Relaxed structures from a DFT study of these cases:
- Ga in place of one Si atom 0.6 Å below the Ni-terminated δ-Ni2Si(100) surface; axes b < a < c
- Ga in place of one Si atom 3.1 Å below the Ni-terminated δ-Ni2Si(100) surface; axes b < a < c
- Ga in place of one Si atom 3.5 Å below the Ni-terminated δ-Ni2Si(100) surface; axes b < a < c

They can include metastable forms, forms that only their symmetry keeps from distorting, and reference structures, such as a clean host or a free molecule. Many lattices were held, and may come from another functional. Learned potentials proposed many of the starting structures, and made any amorphous part.

A slab (1 Ga, 40 Ni and 19 Si atoms), relaxed in rev-vdW-DF2 with the first 24 atoms held:
60
Lattice="7.9554 0 0 -3.4654 6.5672 0 0 0 25.6" pbc="T T F"
Ni 0.833 1.489 5.5
Ni -0.9 4.773 5.5
Ni 3.056 2.662 6.145
Ni 1.323 5.945 6.145
Si 6.811 0.446 6.372
Si 5.078 3.729 6.372
Si 2.833 0.446 6.732
Si 1.101 3.729 6.732
Ni -0.922 2.662 6.958
Ni -2.655 5.945 6.958
Ni 4.811 1.489 7.603
Ni 3.078 4.773 7.603
Ni 1.412 1.794 8.006
Ni -0.321 5.078 8.006
Ni 7.145 0.622 8.652
Ni 5.412 3.905 8.652
Si 3.39 2.838 8.878
Si 1.657 6.122 8.878
Si -0.588 2.838 9.238
Si -2.321 6.122 9.238
Ni 3.167 0.622 9.464
Ni 1.434 3.905 9.464
Ni 5.39 1.794 10.109
Ni 3.657 5.078 10.109
Ni 0.819 1.482 10.528
Ni -0.911 4.766 10.52
Ni 3.051 2.659 11.147
Ni 1.32 5.943 11.13
Si 6.811 0.445 11.399
Si 5.08 3.73 11.387
Si 2.826 0.444 11.752
Si 1.095 3.724 11.752
Ni -0.917 2.665 12.026
Ni -2.649 5.948 12.026
Ni 4.804 1.468 12.585
Ni 3.058 4.778 12.585
Ni 1.375 1.775 13.032
Ni -0.327 5.075 13.003
Ni 5.421 3.91 13.64
Ni 7.124 0.61 13.665
Si 3.396 2.842 13.865
Si 1.658 6.122 13.939
Ni 3.123 0.605 14.431
Si -0.649 2.791 14.351
Ni 1.395 3.877 14.431
Si -2.393 6.097 14.351
Ni 5.298 1.796 15.064
Ni 3.607 5.001 15.064
Ni -0.805 4.822 15.492
Ni 0.838 1.492 15.602
Ni 2.957 2.609 16.075
Ni 1.282 5.924 16.15
Ni -1.004 2.736 16.727
Si 4.906 3.638 16.747
Ni -2.64 5.835 16.727
Si 2.79 0.412 16.768
Si 1.049 3.712 16.768
Ga 6.781 0.43 17.061
Ni 4.676 1.483 17.443
Ni 2.997 4.664 17.444

A slab (1 Ga, 40 Ni and 19 Si atoms), relaxed in rev-vdW-DF2 with the first 24 atoms held:
60
Lattice="7.9554 0 0 -3.4654 6.5672 0 0 0 25.6" pbc="T T F"
Ni 0.833 1.489 5.5
Ni -0.9 4.773 5.5
Ni 3.056 2.662 6.145
Ni 1.323 5.945 6.145
Si 6.811 0.446 6.372
Si 5.078 3.729 6.372
Si 2.833 0.446 6.732
Si 1.101 3.729 6.732
Ni -0.922 2.662 6.958
Ni -2.655 5.945 6.958
Ni 4.811 1.489 7.603
Ni 3.078 4.773 7.603
Ni 1.412 1.794 8.006
Ni -0.321 5.078 8.006
Ni 7.145 0.622 8.652
Ni 5.412 3.905 8.652
Si 3.39 2.838 8.878
Si 1.657 6.122 8.878
Si -0.588 2.838 9.238
Si -2.321 6.122 9.238
Ni 3.167 0.622 9.464
Ni 1.434 3.905 9.464
Ni 5.39 1.794 10.109
Ni 3.657 5.078 10.109
Ni 0.84 1.501 10.518
Ni -0.886 4.771 10.518
Ni 3.065 2.663 11.144
Ni 1.329 5.952 11.144
Si 6.823 0.457 11.375
Si 5.095 3.732 11.375
Si 1.113 3.735 11.75
Si 2.835 0.447 11.774
Ni -2.644 5.951 11.94
Ni -0.899 2.674 12.008
Ni 4.811 1.49 12.581
Ni 3.085 4.776 12.589
Ni 1.399 1.807 13.034
Ni -0.318 5.06 13.034
Ni 7.111 0.65 13.623
Ni 5.416 3.86 13.624
Si 3.4 2.854 13.894
Si 1.676 6.122 13.893
Si -0.621 2.821 14.344
Ga -2.354 6.104 14.331
Ni 3.196 0.637 14.443
Ni 1.406 3.891 14.464
Ni 5.37 1.783 15.079
Ni 3.586 5.041 15.078
Ni 0.873 1.55 15.642
Ni -0.826 4.772 15.642
Ni 3.025 2.647 16.116
Ni 1.293 5.929 16.116
Si 2.81 0.434 16.756
Si 6.726 0.398 16.778
Ni -0.963 2.641 16.804
Si 1.081 3.719 16.797
Si 4.99 3.687 16.778
Ni -2.688 5.928 16.814
Ni 4.76 1.462 17.431
Ni 3.033 4.749 17.439

A slab (1 Ga, 40 Ni and 19 Si atoms), relaxed in rev-vdW-DF2 with the first 24 atoms held:
60
Lattice="7.9554 0 0 -3.4654 6.5672 0 0 0 25.6" pbc="T T F"
Ni 0.833 1.489 5.5
Ni -0.9 4.773 5.5
Ni 3.056 2.662 6.145
Ni 1.323 5.945 6.145
Si 6.811 0.446 6.372
Si 5.078 3.729 6.372
Si 2.833 0.446 6.732
Si 1.101 3.729 6.732
Ni -0.922 2.662 6.958
Ni -2.655 5.945 6.958
Ni 4.811 1.489 7.603
Ni 3.078 4.773 7.603
Ni 1.412 1.794 8.006
Ni -0.321 5.078 8.006
Ni 7.145 0.622 8.652
Ni 5.412 3.905 8.652
Si 3.39 2.838 8.878
Si 1.657 6.122 8.878
Si -0.588 2.838 9.238
Si -2.321 6.122 9.238
Ni 3.167 0.622 9.464
Ni 1.434 3.905 9.464
Ni 5.39 1.794 10.109
Ni 3.657 5.078 10.109
Ni 0.81 1.476 10.525
Ni -0.909 4.768 10.527
Ni 3.036 2.652 11.116
Ni 1.323 5.945 11.144
Si 6.803 0.442 11.432
Si 5.078 3.73 11.386
Si 2.839 0.44 11.768
Si 1.098 3.738 11.769
Ni -0.911 2.665 12.026
Ni -2.646 5.954 12.026
Ni 4.781 1.553 12.565
Ni 3.114 4.713 12.565
Ni 1.398 1.788 13.017
Ni -0.393 5.041 13.031
Ni 5.399 3.9 13.647
Ni 7.184 0.643 13.682
Si 3.385 2.837 13.932
Ga 1.646 6.117 13.862
Si -0.655 2.818 14.354
Si -2.376 6.08 14.354
Ni 3.082 0.62 14.484
Ni 1.384 3.838 14.483
Ni 5.32 1.805 15.079
Ni 3.625 5.016 15.079
Ni 0.859 1.504 15.594
Ni -0.869 4.79 15.59
Ni 2.996 2.632 16.153
Ni 1.245 5.906 16.168
Si 2.792 0.426 16.808
Si 6.694 0.386 16.75
Ni -0.975 2.637 16.773
Si 1.06 3.708 16.807
Si 4.966 3.672 16.829
Ni -2.707 5.919 16.773
Ni 4.753 1.453 17.445
Ni 3.014 4.748 17.445
